Relaxed structures: amorphous SiO2/HfO2 with an oxide layer of 75% Gd and 25% Ti

Each slab has the added oxide between SiO2 below and HfO2 above. Learned potentials melted, quenched and relaxed it. DFT then relaxed only its middle, for up to 12 steps.

A slab (Gd6Hf24O109Si24Ti2), relaxed in r2SCAN:
165
Lattice="10.5 0 0 0 10.5 0 0 0 29" pbc="T T F"
O 7.251 0.693 5.15
O 4.544 0.043 5.233
O 0.292 7.362 5.181
O 1.915 9.595 5.305
O 9.718 9.804 5.266
O 3.735 7.748 5.375
O 5.562 2.706 5.623
O 0.119 4.393 5.598
Si 5.759 1.071 5.787
Si 0.486 8.895 5.75
Si 3.477 9.357 5.755
Si 8.717 0.44 5.882
O 9.642 1.796 5.88
O 4.323 5.068 5.88
Si 0.344 5.976 6.077
Si 3.5 6.407 6.337
Si 5.507 4.121 6.495
Si 10.071 3.192 6.592
O 6.832 5.11 6.627
O 1.92 6.02 6.555
O 9.479 6.137 7.007
O 5.866 0.78 7.383
O 8.721 3.647 7.357
O 0.529 8.757 7.384
O 3.595 9.379 7.384
O 8.28 10.356 7.353
Si 8.234 5.179 7.494
O 0.654 3.058 7.809
O 4.152 6.838 7.764
O 6.113 8.684 7.769
O 5.189 3.599 8.003
Si 6.819 10.139 8.036
Si 4.563 8.34 8.188
O 0.574 0.648 8.38
Si 0.458 9.596 8.756
O 7.708 5.399 9.001
Si 0.303 2.106 9.072
Si 5.144 3.087 9.532
O 7.194 9.894 9.613
O 8.801 7.497 9.717
O 9.35 2.416 9.757
O 3.689 2.485 9.809
O 4.503 8.585 9.751
O 1.589 8.999 9.778
O 9.733 9.774 9.801
O 6.182 1.868 9.948
Si 8.428 9.005 10.242
O 1.238 2.559 10.287
Si 8.479 6.012 10.284
O 5.334 4.277 10.681
O 9.665 4.948 10.651
Si 2.627 2.122 10.954
O 2.595 0.522 11.093
Si 9.201 3.396 11.069
Si 4.7 8.877 11.314
Si 1.984 9.536 11.264
Si 6.328 1.099 11.414
O 7.658 3.613 11.499
O 7.6 6.213 11.637
O 5.296 10.358 11.581
O 8.08 8.78 11.788
O 3.213 8.685 11.916
Si 6.167 3.825 11.999
O 5.615 7.776 12.015
O 7.755 0.874 12.06
O 5.618 2.293 12.407
O 2.764 2.822 12.4
O 9.905 2.846 12.39
Si 7.17 7.582 12.407
O 0.891 9.566 12.442
O 5.957 4.555 13.452
Gd 0.983 3.485 13.79
Gd 8.842 1.282 13.921
O 7.361 7.634 13.966
Ti 1.507 10.274 14.08
O 0.66 1.345 14.209
Gd 4.076 2.305 14.216
O 3.256 0.268 14.464
O 8.094 3.36 14.66
Si 6.662 4.135 14.894
O 9.379 9.748 14.867
O 2.772 3.8 15.041
O 0.116 4.917 15.249
Hf 7.396 9.062 15.339
O 7.038 0.615 15.376
O 1.472 9.047 15.408
O 5.714 3.033 15.65
O 7.149 5.286 15.891
O 5.759 8.425 16.216
Hf 9.084 4.258 16.304
Ti 10.255 8.786 16.289
Gd 3.735 9.331 16.348
O 10 2.444 16.375
Gd 2.031 5.418 16.434
O 8.438 8.139 16.666
O 0.305 7.097 16.898
O 3.127 7.253 16.893
Hf 6.566 1.689 17.096
O 4.872 0.675 17.462
Gd 6.61 6.803 17.7
O 0.051 9.965 17.664
O 8.004 3.027 17.8
O 7.941 0.397 18.022
O 8.712 5.434 17.985
O 4.576 5.491 18.017
Hf 9.755 1.481 18.086
O 1.066 4.71 18.276
O 2.999 9.386 18.39
O 1.162 1.544 18.749
Hf 10.193 6.766 18.786
O 5.705 2.647 18.92
Hf 3.478 7.295 18.852
O 5.288 7.919 19.018
O 8.551 7.875 19.226
Hf 4.538 1.031 19.415
O 1.257 7.846 19.426
Hf 1.335 9.902 19.451
O 3.253 2.852 19.627
Hf 8.285 4.211 19.607
Hf 4.666 4.345 19.601
O 9.767 2.821 19.68
Hf 1.291 3.383 19.725
Hf 8.017 9.693 19.701
O 6.528 5.188 20.023
O 9.79 0.047 20.079
O 6.284 0.219 20.157
O 9.824 5.408 20.232
O 3.083 5.626 20.151
O 2.867 0.373 20.297
O 1.149 4.205 21.796
O 4.649 4.204 21.794
O 8.146 4.206 21.797
O 1.151 9.456 21.793
O 4.647 9.453 21.794
O 8.146 9.456 21.791
O 1.149 1.482 21.989
O 4.648 1.479 21.989
O 8.148 1.482 21.988
O 1.147 6.731 21.987
O 4.648 6.728 21.988
O 8.147 6.73 21.988
Hf 2.897 0.365 22.28
Hf 6.397 0.365 22.279
Hf 9.898 0.368 22.276
Hf 2.897 5.614 22.277
Hf 6.397 5.614 22.279
Hf 9.897 5.616 22.28
Hf 4.649 2.95 23.378
Hf 1.149 2.951 23.38
Hf 8.148 2.95 23.379
Hf 1.149 8.201 23.376
Hf 4.648 8.198 23.378
Hf 8.148 8.201 23.375
O 9.897 9.494 23.745
O 2.898 1.801 23.806
O 6.399 1.801 23.805
O 9.898 1.803 23.804
O 2.899 4.242 23.75
O 6.396 4.242 23.752
O 9.898 4.244 23.752
O 2.897 7.05 23.802
O 6.398 7.051 23.804
O 9.898 7.054 23.803
O 2.897 9.492 23.752
O 6.398 9.492 23.75

A slab (Gd6Hf24O109Si24Ti2), relaxed in r2SCAN:
165
Lattice="10.5 0 0 0 10.5 0 0 0 29" pbc="T T F"
O 6.674 5.241 5.158
O 9.338 4.465 5.298
O 5.724 2.921 5.402
O 8.583 6.984 5.387
O 5.652 0.36 5.531
O 3.814 4.537 5.613
O 0.122 8.522 5.63
O 7.84 9.416 5.626
O 0.932 2.723 5.674
Si 8.158 5.497 5.787
O 5.369 8.294 5.778
O 1.144 0.239 5.872
Si 5.435 4.437 5.857
O 3.397 1.702 5.965
O 3.029 6.829 5.994
Si 9.041 8.372 6.044
Si 5.002 1.686 6.148
Si 6.322 9.556 6.192
Si 0.051 3.935 6.252
Si 1.845 1.586 6.375
O 1.177 5.092 6.474
O 2.973 9.179 6.519
Si 1.333 9.261 6.476
Si 2.759 5.348 6.576
Si 4.019 7.942 6.61
O 5.596 4.886 7.419
O 8.157 5.403 7.415
O 9.838 3.473 7.647
O 5.412 1.902 7.693
O 8.956 8.503 7.666
O 6.14 9.698 7.81
O 1.737 1.59 7.995
O 4.577 7.365 8.046
O 0.969 8.95 8.033
O 3.217 5.222 8.158
Si 8.679 4.283 8.465
Si 4.744 5.787 8.472
O 9.903 0.354 8.728
Si 9.995 9.21 8.678
O 7.448 3.324 8.924
Si 6.199 2.277 9.053
Si 0.79 1.171 9.282
Si 6.043 9.915 9.406
O 9.475 5.143 9.559
O 6.683 0.888 9.719
O 4.445 9.924 9.667
O 5.069 2.969 9.967
O 4.965 5.609 10.046
O 9.618 8.597 10.124
O 1.826 0.249 10.165
O 0.255 2.412 10.23
O 6.927 8.848 10.262
O 2.632 8.252 10.64
Si 3.101 9.773 10.582
Si 4.855 4.21 10.959
Si 9.322 5.578 11.103
Gd 2.254 6.207 11.131
Si 8.273 8.331 11.056
O 8.147 6.69 11.243
O 3.392 4.171 11.609
Si 10.15 2.804 11.726
O 9.033 4.104 11.822
O 0.17 6.111 11.791
O 6.081 4.312 11.988
O 3.669 10.375 12.009
O 9.438 1.529 12.342
O 8.482 9.002 12.49
O 0.747 3.418 12.729
O 3.113 6.515 13.04
O 6.602 2.178 13.513
Si 6.299 3.771 13.499
Si 3.694 10.225 13.6
Gd 2.686 3.234 13.668
Gd 9.041 0.082 13.787
O 2.561 9.075 13.89
O 3.767 1.265 14.192
Si 2.648 7.464 14.221
O 4.824 3.979 14.28
O 7.323 4.755 14.292
Gd 9.662 4.928 14.261
O 5.007 9.708 14.479
O 1.128 7.105 14.669
Hf 5.829 1.217 15.094
O 1.501 4.438 15.19
O 7.453 0.104 15.271
O 1.364 1.795 15.357
O 3.794 7.287 15.425
O 10.331 9.844 15.65
Gd 5.361 5.497 15.773
O 9.007 6.495 15.783
O 9.569 3.389 15.932
Hf 10.415 7.839 16.022
O 6.525 2.672 16.201
Ti 0.847 3.308 16.436
Hf 4.488 9.029 16.424
O 2.782 10.037 16.4
Ti 1.231 0.366 16.604
O 5.344 0.332 17.121
O 6.274 8.056 17.207
O 6.693 4.993 17.45
Gd 7.731 9.972 17.42
Hf 7.922 3.181 17.455
O 1.126 7.473 17.493
O 4.134 5.003 17.575
O 9.137 8.219 17.739
O 1.038 1.896 17.835
O 8.784 1.366 17.894
O 1.379 4.586 17.944
O 9.052 4.829 18.028
Hf 7.954 6.519 18.024
O 3.8 8.038 18.033
Hf 2.674 6.303 18.259
O 0.828 10.005 18.39
O 6.581 2.825 18.97
Hf 10.268 1.131 19.247
Hf 5.337 4.583 19.181
Hf 5.246 1.09 19.286
Hf 5.352 8.246 19.34
Hf 0.12 8.271 19.262
O 6.538 9.943 19.303
Hf 0.025 4.889 19.367
O 6.562 6.567 19.441
O 4.184 2.917 19.72
O 1.332 6.533 19.747
O 9.294 6.604 19.713
O 9.707 3.028 19.793
O 4.046 6.289 19.802
O 9.356 9.898 19.837
O 4.085 10.03 19.802
O 0.037 1.216 21.407
O 5.286 1.208 21.403
O 0.031 4.725 21.404
O 5.28 4.711 21.398
O 0.039 8.23 21.415
O 5.287 8.206 21.406
O 2.756 1.214 21.6
O 8.007 1.215 21.603
O 2.751 4.714 21.591
O 8.003 4.72 21.598
O 2.757 8.217 21.603
O 8.009 8.219 21.61
Hf 3.867 2.965 21.88
Hf 9.117 2.969 21.884
Hf 3.871 6.463 21.881
Hf 9.121 6.469 21.894
Hf 3.872 9.965 21.886
Hf 9.125 9.969 21.898
Hf 1.284 1.218 22.992
Hf 6.533 1.212 22.991
Hf 1.283 4.718 22.988
Hf 6.529 4.713 22.986
Hf 1.289 8.219 22.998
Hf 6.534 8.212 22.994
O 2.427 2.968 23.41
O 5.232 2.964 23.357
O 7.674 2.966 23.409
O 10.483 2.977 23.358
O 2.433 6.463 23.409
O 5.236 6.457 23.36
O 7.679 6.462 23.419
O 10.49 6.473 23.368
O 2.432 9.969 23.415
O 5.237 9.961 23.364
O 7.679 9.966 23.421
O 10.489 9.977 23.378

A slab (Gd6Hf24O109Si24Ti2), relaxed in r2SCAN:
165
Lattice="10.5 0 0 0 10.5 0 0 0 29" pbc="T T F"
O 4.896 7.964 5.149
O 9.456 5.36 5.154
O 6.75 5.894 5.175
O 4.37 0.25 5.45
O 1.628 4.806 5.536
O 0.571 7.324 5.45
O 4.18 5.397 5.608
O 2.514 9.02 5.551
Si 5.356 6.507 5.769
O 6.089 2.103 5.917
O 3.513 2.834 5.895
Si 0.357 5.767 5.889
Si 4.083 9.208 5.874
O 0.042 10.028 5.904
Si 8.049 5.33 5.981
Si 1.043 8.726 6.111
Si 3.06 4.377 6.209
Si 4.574 1.642 6.268
O 7.927 3.803 6.489
O 8.487 1.21 6.686
Si 7.349 2.369 6.897
Si 9.803 0.37 7.108
O 8.207 6.273 7.301
O 5.62 6.753 7.351
O 0.142 5.611 7.51
O 4.476 9.098 7.455
O 1.114 8.47 7.703
O 0.369 1.413 7.813
O 2.906 4.525 7.832
O 4.504 1.344 7.873
O 9.441 9.755 8.237
Si 4.758 7.742 8.289
O 6.78 2.412 8.433
Si 9.351 6.058 8.415
O 3.315 7.041 8.455
Si 0.017 8.71 8.861
Si 2.901 5.615 9.036
Si 5.57 1.564 9.084
O 9.617 7.401 9.213
Si 0.732 1.605 9.406
O 8.823 4.875 9.392
O 6.128 0.147 9.634
O 5.476 8.072 9.674
O 1.442 5.607 9.771
O 2.056 0.819 9.9
O 0.931 3.15 9.877
O 0.766 8.934 10.249
O 9.963 1.1 10.275
O 4.94 2.479 10.286
O 3.877 5.498 10.385
Si 5.545 9.438 10.569
Si 0.996 4.437 10.817
O 3.995 9.858 10.876
Si 8.608 4.564 10.961
O 8.36 2.977 11.228
Si 2.748 0.298 11.289
Si 9.408 1.744 11.645
O 10.135 4.92 11.57
O 2.342 7.347 11.71
O 7.681 5.555 11.801
Si 3.114 5.942 11.778
Si 1.156 8.498 11.768
O 6.45 9.017 11.842
Si 4.778 2.174 11.875
O 2.137 4.572 11.998
O 3.236 1.64 12.118
O 5.753 0.971 12.203
O 1.804 9.918 12.27
O 8.703 0.608 12.543
O 10.476 2.436 12.648
O 10.485 7.927 12.68
O 5.02 3.348 12.975
O 3.973 5.861 13.135
Hf 6.94 10.4 13.248
Gd 6.181 5.697 13.383
Gd 9.774 6.143 13.65
Gd 3.045 3.907 14.228
O 7.115 1.688 14.275
O 8.225 4.512 14.288
Gd 9.203 2.468 14.448
O 0.965 4.909 14.441
O 5.693 9.583 14.627
Ti 5.766 2.707 14.984
O 5.506 4.534 15.159
O 6.983 6.965 15.216
O 8.22 9.824 15.396
O 4.128 2.153 15.45
O 9.854 6.347 15.939
O 10.161 1.15 16.032
Hf 6.601 8.707 16.016
Ti 0.708 4.806 16.265
Gd 7.568 4.95 16.338
O 2.191 3.738 16.397
Si 9.447 10.243 16.379
O 6.894 2.77 16.542
O 9.832 3.61 16.609
O 0.005 9.061 16.612
Gd 3.462 2.108 17.699
Hf 10.139 7.416 17.654
O 8.733 0.4 17.836
O 1.192 6.036 17.77
O 5.597 8.432 17.769
O 8.257 8.381 17.839
O 5.253 0.526 17.919
O 5.742 5.651 17.936
O 1.519 1.047 18.128
Hf 10.236 2.042 18.09
O 8.582 5.939 18.2
Hf 6.817 1.773 18.313
Hf 6.885 7.154 18.72
O 8.418 2.932 18.855
O 5.483 2.963 18.989
O 3.153 3.866 18.989
O 3.173 8.902 19.143
O 0.294 3.655 19.21
O 10.489 8.778 19.302
Hf 4.945 9.734 19.43
Hf 4.946 4.774 19.526
Hf 1.733 5.135 19.531
Hf 8.657 9.752 19.634
Hf 1.681 10.104 19.571
Hf 8.964 4.649 19.696
O 3.45 0.724 20.039
O 7.071 0.663 20.003
O 10.235 0.77 20.005
O 10.403 6.024 20.122
O 3.445 6.078 20.111
O 6.853 8.62 20.051
O 6.952 5.669 20.156
O 1.667 4.766 21.695
O 5.174 4.766 21.697
O 8.668 4.763 21.699
O 1.667 10.015 21.695
O 5.177 10.015 21.696
O 8.668 10.014 21.699
O 1.667 2.039 21.888
O 5.17 2.04 21.889
O 8.666 2.038 21.895
O 1.669 7.29 21.887
O 5.171 7.29 21.891
O 8.67 7.289 21.893
Hf 3.419 0.926 22.179
Hf 6.918 0.923 22.184
Hf 10.417 0.924 22.181
Hf 3.42 6.176 22.179
Hf 6.92 6.173 22.183
Hf 10.418 6.175 22.18
Hf 1.668 3.51 23.277
Hf 5.169 3.51 23.279
Hf 8.668 3.509 23.282
Hf 1.671 8.76 23.277
Hf 5.173 8.76 23.279
Hf 8.671 8.759 23.282
O 3.418 4.802 23.649
O 3.42 10.052 23.647
O 3.417 2.362 23.703
O 6.916 2.359 23.709
O 10.419 2.361 23.706
O 6.918 4.8 23.656
O 10.417 4.802 23.653
O 3.42 7.612 23.704
O 6.92 7.609 23.708
O 10.422 7.611 23.705
O 6.919 10.05 23.658
O 10.419 10.052 23.654

A slab (Gd6Hf24O109Si24Ti2), relaxed in r2SCAN:
165
Lattice="10.5 0 0 0 10.5 0 0 0 29" pbc="T T F"
O 3.771 7.743 5.088
O 9.585 5.311 5.192
O 9.465 2.635 5.315
O 9.933 0.17 5.366
O 1.26 6.575 5.365
O 5.697 9.625 5.369
O 1.648 9.165 5.466
O 7.476 1.032 5.729
O 9.752 8.157 5.745
Si 2.315 7.725 5.785
Si 10.224 6.617 5.93
O 6.062 6.858 5.859
Si 5.131 8.196 5.875
Si 9.016 1.282 6.083
O 4.958 1.707 6.066
Si 9.757 3.975 6.12
Si 0.182 9.459 6.082
Si 6.038 0.501 6.192
O 5.662 4.224 6.434
O 0.708 3.971 6.837
Si 4.71 3.021 7.004
O 3.136 3.356 7.032
Si 5.891 5.716 7.034
O 8.655 4.036 7.309
O 2.402 7.455 7.395
O 4.741 8.423 7.446
O 9.818 6.382 7.501
O 9.345 1.273 7.703
O 0.458 9.829 7.658
O 6.136 0.165 7.751
Si 1.774 3.389 7.902
O 4.539 5.926 7.925
O 7.151 5.95 8.023
Si 8.667 5.42 8.142
Si 3.788 7.325 8.202
O 1.317 1.88 8.333
Si 0.189 0.711 8.492
O 5.104 2.772 8.548
O 1.896 4.369 9.171
Si 6.11 10.445 9.309
O 6.938 9.067 9.549
O 8.99 5.344 9.702
O 3.966 7.619 9.764
O 10.238 0.281 9.986
O 6.756 1.308 9.951
Si 5.908 2.749 9.995
O 6.739 4.147 9.98
O 4.655 10.154 10.049
Si 7.716 5.216 10.688
Si 1.718 4.712 10.763
Si 4.309 8.764 10.842
O 7.201 6.724 10.919
O 1.769 6.335 10.966
Si 7.23 8.322 10.95
O 0.241 4.111 11.166
O 0.596 8.62 11.158
Si 10.031 9.814 11.306
O 8.567 9.035 11.467
O 5.464 2.665 11.563
O 2.797 4.002 11.666
O 5.736 8.56 11.775
Si 1.701 7.681 11.873
O 3.087 8.638 11.861
O 8.224 4.577 12.082
Si 9.784 4.187 12.451
O 10.218 0.233 12.592
Gd 7.232 2.022 13.018
O 9.508 2.712 13.056
Gd 4.159 3.552 13.239
O 1.391 7.388 13.408
O 6.933 10.433 13.409
O 10.414 5.183 13.526
O 4.992 5.612 13.505
Ti 5.724 9.241 13.795
O 2.481 1.866 13.906
Hf 0.326 1.474 14.024
O 4.291 10.349 14.149
O 5.867 2.47 14.543
O 1.557 10.155 14.589
Si 2.941 0.534 14.721
Ti 1.188 4.941 14.849
O 3.043 4.885 14.857
Si 4.268 6.077 14.859
O 3.573 7.551 15.003
O 6.438 8.419 15.177
O 9.474 1.226 15.344
O 0.644 3.316 15.339
Hf 1.555 8.174 15.261
O 10.058 8.275 15.802
O 0.999 6.239 16.095
O 5.226 5.979 16.175
O 3.198 0.808 16.291
Gd 5.574 1.387 16.575
Gd 9.148 10.099 16.818
Hf 5.706 7.72 16.996
O 2.103 8.874 17.05
Gd 9.665 2.984 17.119
O 5.129 9.709 17.156
O 9.025 5.197 17.319
Hf 9.949 6.893 17.323
O 7.487 0.91 17.479
O 10.466 0.983 17.892
Hf 3.331 10.058 17.925
O 7.416 7.364 18.044
O 4.272 1.664 18.391
O 4.284 7.604 18.419
O 7.889 3.103 18.503
O 9.76 8.662 18.472
O 0.668 3.299 18.844
O 0.733 6.475 18.84
O 5.352 4.697 19.34
Gd 7.633 5.057 19.267
O 1.799 10.063 19.467
Hf 0.791 1.411 19.636
Hf 7.638 1.451 19.572
O 7.238 10.021 19.625
Hf 4.237 3.037 19.884
Hf 4.248 6.329 19.913
Hf 0.837 8.285 19.889
Hf 7.78 8.271 19.929
O 2.934 4.722 19.979
Hf 0.808 4.821 20.119
O 9.436 4.879 20.397
O 9.484 1.529 20.451
O 2.528 2.057 20.48
O 5.999 2.11 20.462
O 6.176 7.078 20.45
O 2.486 7.292 20.514
O 9.55 7.569 20.583
O 0.781 3.372 22.084
O 4.287 3.371 22.078
O 7.786 3.372 22.081
O 0.786 8.623 22.094
O 4.288 8.624 22.094
O 7.79 8.626 22.095
O 0.786 0.845 22.281
O 4.286 0.844 22.281
O 7.786 0.845 22.288
O 0.788 6.097 22.282
O 4.287 6.097 22.277
O 7.787 6.1 22.283
Hf 2.536 1.961 22.564
Hf 6.036 1.96 22.566
Hf 9.535 1.963 22.57
Hf 2.538 7.214 22.575
Hf 6.037 7.215 22.574
Hf 9.538 7.215 22.576
Hf 0.786 4.626 23.668
Hf 4.286 4.624 23.663
Hf 7.785 4.624 23.666
Hf 0.786 9.879 23.677
Hf 4.286 9.878 23.678
Hf 7.786 9.877 23.681
O 2.537 3.333 24.033
O 6.035 3.33 24.035
O 9.533 3.332 24.041
O 2.536 8.585 24.048
O 6.038 8.582 24.05
O 2.536 0.528 24.099
O 6.033 0.526 24.102
O 9.537 0.527 24.102
O 2.538 5.773 24.096
O 6.034 5.771 24.095
O 9.536 5.773 24.096
O 9.539 8.584 24.051

A slab (Gd6Hf24O109Si24Ti2), relaxed in r2SCAN:
165
Lattice="10.5 0 0 0 10.5 0 0 0 29" pbc="T T F"
O 0.125 0.099 5.162
O 0.422 7.996 5.219
O 2.744 9.601 5.368
O 8.546 9.056 5.465
O 8.246 1.367 5.586
Si 1.164 9.407 5.627
O 8.871 6.288 5.729
O 7.656 3.997 5.77
Si 9.131 0.048 5.868
Si 9.46 7.758 5.949
O 4.395 0.877 6.318
O 6.388 6.367 6.305
O 4.925 8.612 6.383
Si 7.702 5.45 6.505
Si 7.792 2.586 6.575
Si 3.871 9.848 6.553
O 3.899 6.18 7.026
O 3.931 3.467 7.13
Si 5.206 7.167 7.066
O 6.352 2.299 7.229
O 1.158 9.436 7.239
Si 4.771 2.083 7.361
O 9.299 10.493 7.498
O 9.624 7.905 7.584
O 8.867 2.793 7.787
Si 3.706 4.853 7.961
Si 10.282 9.322 8.045
O 7.91 5.144 8.11
O 3.472 9.816 8.141
O 5.641 7.363 8.631
O 2.251 5.004 8.66
O 4.45 1.598 8.874
Si 8.786 3.986 8.898
O 10.308 4.491 9.079
O 4.639 5.147 9.298
Si 4.113 0.059 9.424
O 10.476 9.509 9.618
Si 1.278 4.332 9.705
O 5.583 10.079 9.914
Si 5.024 6.608 9.984
O 8.185 0.095 10.212
O 1.416 2.79 10.21
O 8.223 3.846 10.389
O 3.065 10.098 10.611
O 3.889 7.578 10.689
Si 9.64 10.199 10.806
Si 6.729 0.092 10.922
O 1.595 5.197 11.025
O 1.361 7.816 11.107
O 9.677 6.039 11.29
O 5.982 6.248 11.277
O 10.421 0.993 11.36
O 6.476 1.606 11.42
Si 2.791 8.628 11.365
Si 0.725 2.351 11.626
Si 8.982 4.601 11.632
Si 0.741 6.417 11.649
O 10.148 3.544 12.138
O 5.338 3.848 12.068
O 9.427 9.204 12.074
O 6.798 9.558 12.177
Si 6.17 5.188 12.504
Si 5.798 2.406 12.653
O 7.791 4.864 12.683
O 1.734 2.265 12.865
O 2.68 9.017 12.951
Si 8.139 9.318 13.09
O 0.911 6.205 13.23
O 4.762 1.395 13.345
O 6.785 2.711 13.922
O 7.982 7.942 13.918
O 8.292 0.146 14.019
Gd 2.888 0.735 14.125
O 5.851 5.433 14.073
Gd 0.951 4.049 14.365
Gd 1.506 7.728 14.662
O 9.471 4.171 14.848
Gd 6.406 0.782 15.215
Hf 7.637 4.075 15.227
O 4.754 9.903 15.236
O 3.683 7.456 15.346
O 10.155 8.745 15.391
O 0.881 1.954 15.492
Ti 8.552 7.899 15.696
O 3.368 2.201 15.826
O 1.459 5.747 15.761
Gd 9.708 0.547 15.862
O 2.332 9.642 15.927
O 7.795 6.139 16.022
Si 3.81 8.919 16.027
O 7.94 2.231 16.136
Gd 5.385 6.186 16.074
O 7.577 9.372 16.162
Ti 2.071 2.052 17.025
O 6.381 4.287 17.032
O 3.956 5.335 17.545
O 0.764 0.542 17.648
Hf 2.024 5.86 17.608
O 3.962 8.595 17.627
O 6.168 0.587 17.729
O 1.676 3.78 17.773
O 6.287 7.563 17.83
O 8.915 7.711 17.778
O 1.339 7.759 17.84
O 8.691 0.559 17.863
O 3.258 0.87 18.131
O 8.656 4.135 18.126
Hf 7.531 2.489 18.175
Hf 7.722 5.857 18.238
Hf 7.396 9.387 18.232
Hf 2.105 9.606 18.272
O 5.723 2.595 19.249
O 0.676 5.768 19.199
Hf 4.85 0.67 19.295
Hf 4.675 4.353 19.282
Hf 9.97 0.614 19.435
Hf 10.204 7.613 19.396
Hf 4.854 7.675 19.382
O 6.025 5.808 19.505
O 5.929 9.414 19.63
O 0.63 2.147 19.742
O 0.69 9.429 19.682
Hf 1.192 3.895 19.821
O 8.671 9.38 19.848
O 8.472 2.086 19.879
O 3.154 3.054 19.877
O 3.406 6.065 19.857
O 8.688 6.297 19.911
O 3.436 9.423 19.876
O 4.665 0.738 21.503
O 9.918 0.739 21.515
O 4.665 4.245 21.508
O 9.917 4.241 21.516
O 4.665 7.737 21.505
O 9.918 7.736 21.515
O 2.139 0.738 21.701
O 7.39 0.739 21.705
O 2.136 4.241 21.695
O 7.391 4.239 21.705
O 2.135 7.735 21.701
O 7.389 7.739 21.707
Hf 3.255 2.49 21.983
Hf 8.508 2.489 21.995
Hf 3.256 5.989 21.988
Hf 8.508 5.991 21.999
Hf 3.253 9.487 21.985
Hf 8.505 9.489 21.997
Hf 0.673 0.737 23.096
Hf 5.916 0.738 23.089
Hf 0.673 4.238 23.096
Hf 5.919 4.239 23.093
Hf 0.671 7.736 23.099
Hf 5.915 7.738 23.093
O 1.82 2.491 23.512
O 4.623 2.49 23.457
O 7.064 2.489 23.517
O 9.877 2.489 23.47
O 1.82 5.984 23.519
O 4.621 5.997 23.466
O 7.063 5.987 23.521
O 9.875 5.994 23.476
O 1.821 9.485 23.518
O 4.622 9.49 23.458
O 7.064 9.489 23.521
O 9.878 9.49 23.468
